Relaxed structures: R3m GeTe(11-20) on P21/c As2Se3(010)

2 cells of GeTe(11-20) on 1 of As2Se3(010), with [1-10-1] along [100]; the film is strained by +2.3% and −1.6% in the plane and +0.1% along its normal. The learned potential PET-MAD placed the film on the substrate, for up to three pairs of terminations. DFT then relaxed up to 6 Å on each side of the interface, with the rest of the substrate held and the rest of the film rigid, and the same atoms of each slab alone.

The strained slab of R3m GeTe(11-20) alone (22 Ge and 22 Te atoms), relaxed in r2SCAN+rVV10:
44
Lattice="4.3063 0 0 -0.1093 12.1222 0 0 0 34.56" pbc="T T F"
Te 2.553 1.87 6.84
Te 2.498 7.932 6.84
Ge 2.529 4.528 7.064
Ge 2.475 10.59 7.064
Ge 0.515 1.679 8.72
Ge 0.461 7.74 8.721
Te 0.342 4.857 8.878
Te 0.287 10.918 8.878
Te 2.588 1.843 11.008
Te 2.534 7.904 11.008
Ge 2.748 4.56 11.138
Ge 2.693 10.621 11.139
Ge 0.745 1.676 13.102
Te 0.427 4.843 13.105
Ge 0.691 7.737 13.102
Te 0.372 10.904 13.105
Te 2.607 1.812 15.194
Ge 2.871 4.707 15.192
Te 2.553 7.873 15.194
Ge 2.817 10.768 15.192
Ge 0.745 1.676 17.281
Te 0.427 4.843 17.284
Ge 0.691 7.737 17.281
Te 0.372 10.904 17.284
Te 2.607 1.812 19.373
Ge 2.871 4.707 19.371
Te 2.553 7.873 19.373
Ge 2.817 10.768 19.371
Ge 0.745 1.676 21.461
Te 0.427 4.843 21.463
Ge 0.691 7.737 21.461
Te 0.372 10.904 21.463
Ge 2.769 4.567 23.446
Ge 2.715 10.628 23.446
Te 2.613 1.844 23.525
Te 2.559 7.905 23.525
Te 0.372 4.881 25.75
Te 0.317 10.942 25.75
Ge 0.534 1.695 25.931
Ge 0.48 7.756 25.931
Ge 2.564 4.588 27.558
Ge 2.509 10.649 27.558
Te 2.588 1.884 27.802
Te 2.533 7.945 27.802
